Relaxed crystal structures

SrGaH5 (Pnma), relaxed in r2SCAN+rVV10:
{"group": "Pnma", "cell": {"a": 8.446, "b": 4.691, "c": 8.697}, "sites": [["Sr", "4c", 0.0072, 0.25, 0.1851], ["Ga", "4c", 0.1641, 0.25, 0.5829], ["H", "4c", 0.0238, 0.25, 0.9108], ["H", "4c", 0.2173, 0.25, 0.4082], ["H", "4c", 0.4762, 0.25, 0.905], ["H", "8d", 0.2247, 0.5246, 0.6694]]}

SrGaSiH (P3m1), relaxed in r2SCAN+rVV10:
{"group": "P3m1", "cell": {"a": 4.155, "c": 4.943}, "sites": [["Sr", "1a", 0, 0, 0], ["Ga", "1c", "2/3", "1/3", 0.5502], ["Si", "1b", "1/3", "2/3", 0.4479], ["H", "1c", "2/3", "1/3", 0.9023]]}

KSrGaH6 (F-43m), relaxed in r2SCAN+rVV10:
{"group": "F-43m", "cell": {"a": 8.234}, "sites": [["Ga", "4a", 0, 0, 0], ["Sr", "4b", 0.5, 0.5, 0.5], ["K", "4c", 0.25, 0.25, 0.25], ["H", "24f", 0.2134, 0, 0]]}

KSrGaH6 (F-43m), relaxed in r2SCAN+rVV10:
{"group": "F-43m", "cell": {"a": 7.572}, "sites": [["Ga", "4a", 0, 0, 0], ["Sr", "4d", 0.75, 0.75, 0.75], ["K", "4c", 0.25, 0.25, 0.25], ["H", "24f", 0.2317, 0, 0]]}

LiSrGaH6 (P-31c), relaxed in r2SCAN+rVV10:
{"group": "P-31c", "cell": {"a": 4.865, "c": 9.941}, "sites": [["Sr", "2b", 0, 0, 0], ["Li", "2c", "1/3", "2/3", 0.25], ["Ga", "2d", "2/3", "1/3", 0.25], ["H", "12i", 0.3944, 0.0238, 0.1478]]}

NaSrGaH6 (P-31c), relaxed in r2SCAN+rVV10:
{"group": "P-31c", "cell": {"a": 5.274, "c": 9.666}, "sites": [["Sr", "2b", 0, 0, 0], ["Na", "2c", "1/3", "2/3", 0.25], ["Ga", "2d", "2/3", "1/3", 0.25], ["H", "12i", 0.3994, 0.0578, 0.144]]}

SrGaH5 (R-3c), relaxed in r2SCAN+rVV10:
{"group": "R-3c", "cell": {"a": 4.475, "c": 26.006}, "sites": [["Sr", "6b", 0, 0, 0], ["Ga", "6a", 0, 0, 0.25], ["H", "18e", 0.3572, 0, 0.25], ["H", "12c", 0, 0, 0.1796]]}

SrGaH5 (P4/nmm), relaxed in r2SCAN+rVV10:
{"group": "P4/nmm", "origin": 2, "cell": {"a": 5.96, "c": 4.895}, "sites": [["Sr", "2a", 0.75, 0.25, 0], ["Ga", "2c", 0.25, 0.25, 0.3411], ["H", "2c", 0.25, 0.25, 0.6633], ["H", "8j", 0.0553, 0.0553, 0.2382]]}

Sr2GaH7 (P42/m), relaxed in r2SCAN+rVV10:
{"group": "P4_2/m", "cell": {"a": 6.991, "c": 5.296}, "sites": [["Sr", "4j", 0.2579, 0.1248, 0], ["Ga", "2c", 0, 0.5, 0], ["H", "2e", 0, 0, 0.25], ["H", "4j", 0.098, 0.7222, 0], ["H", "8k", 0.1564, 0.4198, 0.2442]]}

LiSrGaH6 (F-43m), relaxed in r2SCAN+rVV10:
{"group": "F-43m", "cell": {"a": 7.339}, "sites": [["Ga", "4a", 0, 0, 0], ["Li", "4b", 0.5, 0.5, 0.5], ["Sr", "4c", 0.25, 0.25, 0.25], ["H", "24f", 0.2382, 0, 0]]}

CsSrGaH6 (F-43m), relaxed in r2SCAN+rVV10:
{"group": "F-43m", "cell": {"a": 8.408}, "sites": [["Ga", "4a", 0, 0, 0], ["Sr", "4b", 0.5, 0.5, 0.5], ["Cs", "4c", 0.25, 0.25, 0.25], ["H", "24f", 0.2106, 0, 0]]}

NaSrGaH6 (F-43m), relaxed in r2SCAN+rVV10:
{"group": "F-43m", "cell": {"a": 8.148}, "sites": [["Ga", "4a", 0, 0, 0], ["Sr", "4b", 0.5, 0.5, 0.5], ["Na", "4c", 0.25, 0.25, 0.25], ["H", "24f", 0.2148, 0, 0]]}
